Relaxed structures from a DFT study of As on Si's site next to interstitial H in SiO2 (P3221)

They can include metastable forms, forms that only their symmetry keeps from distorting, and reference structures, such as a clean host or a free molecule. Many lattices were held, and may come from another functional. Learned potentials proposed many of the starting structures, and made any amorphous part.

A supercell with the defect (1 As, 1 H, 48 O and 23 Si atoms), relaxed in r2SCAN:
73
Lattice="0 -8.5203 -5.416 0 8.5203 -5.416 9.8384 0 -5.416" pbc="T T T"
O 8.208 0.638 -13.82
O 6.318 -1.104 -13.253
O 8.609 3.15 -13.195
Si 9.711 -4.175 -12.655
Si 7.272 0.039 -12.632
Si 9.62 4.272 -12.627
O 8.681 -3.045 -12.091
O 6.357 1.204 -11.997
O 8.745 5.46 -11.984
O 3.276 -0.608 -11.546
O 8.211 -0.557 -11.462
O 5.694 3.662 -11.425
Si 3.78 -1.99 -10.872
Si 8.696 -1.98 -10.872
Si 6.28 2.294 -10.803
Si 8.675 6.567 -10.816
O 5.231 -1.774 -10.208
O 7.73 2.571 -10.153
O 7.532 -5.952 -10.116
As 1.434 0.949 -10.15
O 2.75 2.151 -10.068
O 2.76 -2.46 -9.715
O 7.702 -2.478 -9.696
O 5.326 1.733 -9.62
O 7.703 6.05 -9.64
Si 8.574 -6.424 -8.999
Si 6.247 -2.253 -9.038
Si 1.318 -2.228 -9.039
Si 8.727 2.03 -8.992
Si 6.254 6.265 -8.972
Si 3.881 1.898 -8.931
O 0.728 -3.611 -8.493
O 5.755 -3.637 -8.371
O 8.181 0.639 -8.384
O 5.784 4.874 -8.31
O 3.496 0.531 -8.141
O 3.883 -5.395 -7.877
O 6.313 -1.124 -7.882
O 3.857 3.133 -7.899
O 1.458 -1.165 -7.822
O 8.828 3.108 -7.795
Si 4.801 -4.251 -7.217
Si 7.23 0.031 -7.231
Si 4.763 4.271 -7.217
Si 2.384 -0.045 -7.107
O 3.875 -3.079 -6.607
O 1.427 1.158 -6.602
O 6.283 1.182 -6.609
O 3.809 5.427 -6.631
O 1.262 -7.535 -6.507
O 0.954 -4.514 -6.106
O 0.742 3.643 -6.079
O 8.138 -0.57 -6.031
O 5.595 3.647 -5.989
O 3.168 -0.667 -5.852
H 0.693 -5.071 -5.355
Si 6.131 2.249 -5.407
Si 1.303 2.28 -5.432
Si 3.762 -2.078 -5.348
O 0.334 -1.796 -4.83
O 2.748 2.586 -4.788
O 0.298 6.838 -4.767
O 5.213 -1.808 -4.703
O 0.161 -6.392 -4.354
O 5.135 1.657 -4.287
O 0.324 1.753 -4.261
O 2.771 -2.677 -4.223
Si 1.294 -2.361 -3.658
Si 3.713 2.023 -3.62
O 0.678 -3.703 -3.018
O 3.103 0.666 -3.011
O 1.387 -1.25 -2.485
Si 2.254 -0.052 -1.859

A supercell with the defect (1 As, 1 H, 48 O and 23 Si atoms), relaxed in HSE06:
73
Lattice="0 -8.5203 -5.416 0 8.5203 -5.416 9.8384 0 -5.416" pbc="T T T"
O 8.217 0.649 -13.808
O 6.328 -1.091 -13.265
O 8.629 3.156 -13.204
Si 9.708 -4.172 -12.656
Si 7.28 0.041 -12.632
Si 9.634 4.272 -12.624
O 8.679 -3.054 -12.082
O 6.365 1.196 -11.989
O 8.76 5.45 -11.971
O 3.274 -0.621 -11.551
O 8.213 -0.567 -11.47
O 5.699 3.651 -11.433
Si 3.771 -1.997 -10.868
Si 8.689 -1.986 -10.872
Si 6.279 2.289 -10.803
Si 8.671 6.563 -10.815
O 5.212 -1.775 -10.193
As 1.443 0.944 -10.151
O 7.527 -5.957 -10.103
O 2.747 2.151 -10.065
O 7.721 2.57 -10.147
O 2.74 -2.458 -9.722
O 7.685 -2.474 -9.706
O 7.688 6.051 -9.653
O 5.318 1.733 -9.629
Si 8.583 -6.422 -8.999
Si 1.309 -2.215 -9.037
Si 6.24 -2.246 -9.037
Si 8.724 2.035 -8.995
Si 6.25 6.274 -8.973
Si 3.88 1.907 -8.934
O 0.724 -3.592 -8.482
O 5.76 -3.625 -8.359
O 8.184 0.649 -8.378
O 5.787 4.891 -8.297
O 3.494 0.548 -8.138
O 3.894 -5.387 -7.885
O 6.318 -1.112 -7.891
O 3.869 3.144 -7.91
O 1.464 -1.151 -7.827
O 8.832 3.116 -7.808
Si 4.808 -4.251 -7.215
Si 7.237 0.032 -7.233
Si 4.772 4.272 -7.214
Si 2.39 -0.04 -7.108
O 3.884 -3.089 -6.597
O 1.436 1.154 -6.59
O 6.297 1.174 -6.598
O 3.815 5.414 -6.615
O 1.272 -7.542 -6.503
O 0.941 -4.529 -6.109
O 0.75 3.634 -6.083
O 8.143 -0.582 -6.045
O 5.607 3.636 -6
O 3.176 -0.674 -5.866
H 0.675 -5.094 -5.371
Si 6.136 2.244 -5.405
Si 1.302 2.276 -5.428
Si 3.76 -2.081 -5.349
O 0.319 -1.804 -4.822
O 2.738 2.585 -4.774
O 0.282 6.851 -4.752
O 5.2 -1.806 -4.692
O 0.16 -6.408 -4.364
O 5.127 1.66 -4.296
O 0.312 1.753 -4.27
O 2.76 -2.674 -4.235
Si 1.291 -2.356 -3.659
Si 3.715 2.028 -3.619
O 0.69 -3.692 -3.004
O 3.114 0.676 -2.999
O 1.395 -1.237 -2.501
Si 2.261 -0.051 -1.86

A supercell with the defect (1 As, 1 H, 48 O and 23 Si atoms), relaxed in PBEsol:
73
Lattice="0 -8.5203 -5.416 0 8.5203 -5.416 9.8384 0 -5.416" pbc="T T T"
O 8.205 0.616 -13.836
O 6.298 -1.115 -13.237
O 8.592 3.134 -13.173
Si 9.694 -4.173 -12.642
Si 7.26 0.041 -12.631
Si 9.612 4.272 -12.628
O 8.657 -3.015 -12.122
O 6.333 1.222 -12.019
O 8.73 5.476 -12.004
O 3.262 -0.59 -11.522
O 8.199 -0.528 -11.438
O 5.687 3.688 -11.403
Si 3.783 -1.987 -10.868
Si 8.696 -1.97 -10.877
Si 6.288 2.305 -10.806
Si 8.679 6.577 -10.818
O 5.249 -1.761 -10.22
As 1.464 0.92 -10.151
O 7.758 2.584 -10.184
O 7.561 -5.942 -10.139
O 2.782 2.146 -10.099
O 2.779 -2.476 -9.692
O 7.721 -2.491 -9.683
O 5.362 1.729 -9.596
O 7.721 6.045 -9.627
Si 8.584 -6.433 -8.997
Si 6.253 -2.261 -9.037
Si 1.322 -2.236 -9.033
Si 8.73 2.031 -8.997
Si 6.258 6.259 -8.973
Si 3.894 1.892 -8.934
O 0.737 -3.629 -8.485
O 5.754 -3.662 -8.389
O 8.178 0.626 -8.403
O 5.785 4.852 -8.326
O 3.502 0.509 -8.156
O 3.866 -5.413 -7.852
O 6.303 -1.139 -7.863
O 3.84 3.121 -7.883
O 1.435 -1.16 -7.814
O 8.799 3.108 -7.787
Si 4.793 -4.252 -7.217
Si 7.225 0.036 -7.233
Si 4.757 4.271 -7.216
Si 2.378 -0.039 -7.107
O 3.859 -3.062 -6.634
O 1.418 1.178 -6.618
O 6.266 1.196 -6.626
O 3.796 5.442 -6.648
O 1.239 -7.534 -6.521
O 0.902 -4.517 -6.056
O 0.743 3.671 -6.06
O 8.14 -0.543 -6.016
O 5.592 3.669 -5.968
O 3.16 -0.649 -5.834
Si 3.764 -2.074 -5.353
Si 1.311 2.293 -5.429
Si 6.139 2.257 -5.405
H 0.625 -5.136 -5.334
O 0.35 -1.782 -4.851
O 2.773 2.598 -4.801
O 0.319 6.848 -4.781
O 5.229 -1.8 -4.722
O 0.191 -6.392 -4.329
O 5.161 1.648 -4.265
O 2.786 -2.699 -4.22
O 0.348 1.75 -4.241
Si 1.294 -2.378 -3.67
Si 3.721 2.013 -3.618
O 0.668 -3.73 -3.041
O 3.103 0.64 -3.03
O 1.376 -1.277 -2.476
Si 2.241 -0.06 -1.864

A supercell with the defect (1 As, 1 H, 48 O and 23 Si atoms), relaxed in RPBE:
73
Lattice="0 -8.5203 -5.416 0 8.5203 -5.416 9.8384 0 -5.416" pbc="T T T"
O 8.192 0.607 -13.845
O 6.272 -1.121 -13.231
O 8.571 3.129 -13.157
Si 9.702 -4.188 -12.646
Si 7.246 0.036 -12.63
Si 9.6 4.273 -12.624
O 8.653 -3.044 -12.102
O 6.317 1.22 -12.014
O 8.703 5.484 -12.021
O 3.277 -0.574 -11.522
O 8.199 -0.534 -11.439
O 5.678 3.697 -11.387
Si 3.787 -1.981 -10.867
Si 8.698 -1.977 -10.867
Si 6.288 2.308 -10.795
Si 8.673 6.578 -10.821
O 7.578 -5.926 -10.155
O 5.264 -1.756 -10.229
As 1.467 0.938 -10.166
O 7.767 2.594 -10.179
O 2.803 2.169 -10.116
O 2.793 -2.479 -9.678
O 7.73 -2.501 -9.66
O 5.376 1.722 -9.573
O 7.728 6.036 -9.615
Si 8.58 -6.432 -8.993
Si 6.249 -2.273 -9.029
Si 1.319 -2.246 -9.04
Si 8.733 2.014 -8.991
Si 6.25 6.257 -8.981
Si 3.894 1.889 -8.931
O 0.723 -3.65 -8.513
O 5.739 -3.685 -8.398
O 8.172 0.597 -8.417
O 5.766 4.84 -8.35
O 3.494 0.492 -8.168
O 3.817 3.11 -7.861
O 3.838 -5.431 -7.83
O 1.406 -1.17 -7.811
O 6.28 -1.155 -7.84
O 8.801 3.076 -7.759
Si 4.774 -4.259 -7.211
Si 7.212 0.031 -7.23
Si 4.744 4.272 -7.218
Si 2.359 -0.041 -7.113
O 3.776 5.446 -6.654
O 1.24 -7.509 -6.552
O 3.836 -3.059 -6.643
O 1.397 1.188 -6.636
O 6.253 1.205 -6.637
O 0.964 -4.506 -6.09
O 8.132 -0.528 -6
O 0.736 3.688 -6.043
O 5.599 3.692 -5.967
O 3.145 -0.638 -5.83
Si 3.76 -2.066 -5.355
Si 1.309 2.297 -5.43
Si 6.146 2.271 -5.409
H 0.686 -5.07 -5.341
O 0.359 -1.775 -4.848
O 2.782 2.602 -4.81
O 0.328 6.84 -4.803
O 5.239 -1.782 -4.747
O 0.2 -6.376 -4.304
O 5.179 1.656 -4.254
O 2.8 -2.701 -4.203
O 0.357 1.73 -4.235
Si 1.298 -2.38 -3.659
Si 3.724 2.007 -3.619
O 3.116 0.612 -3.056
O 0.671 -3.744 -3.043
O 1.362 -1.282 -2.455
Si 2.245 -0.057 -1.871
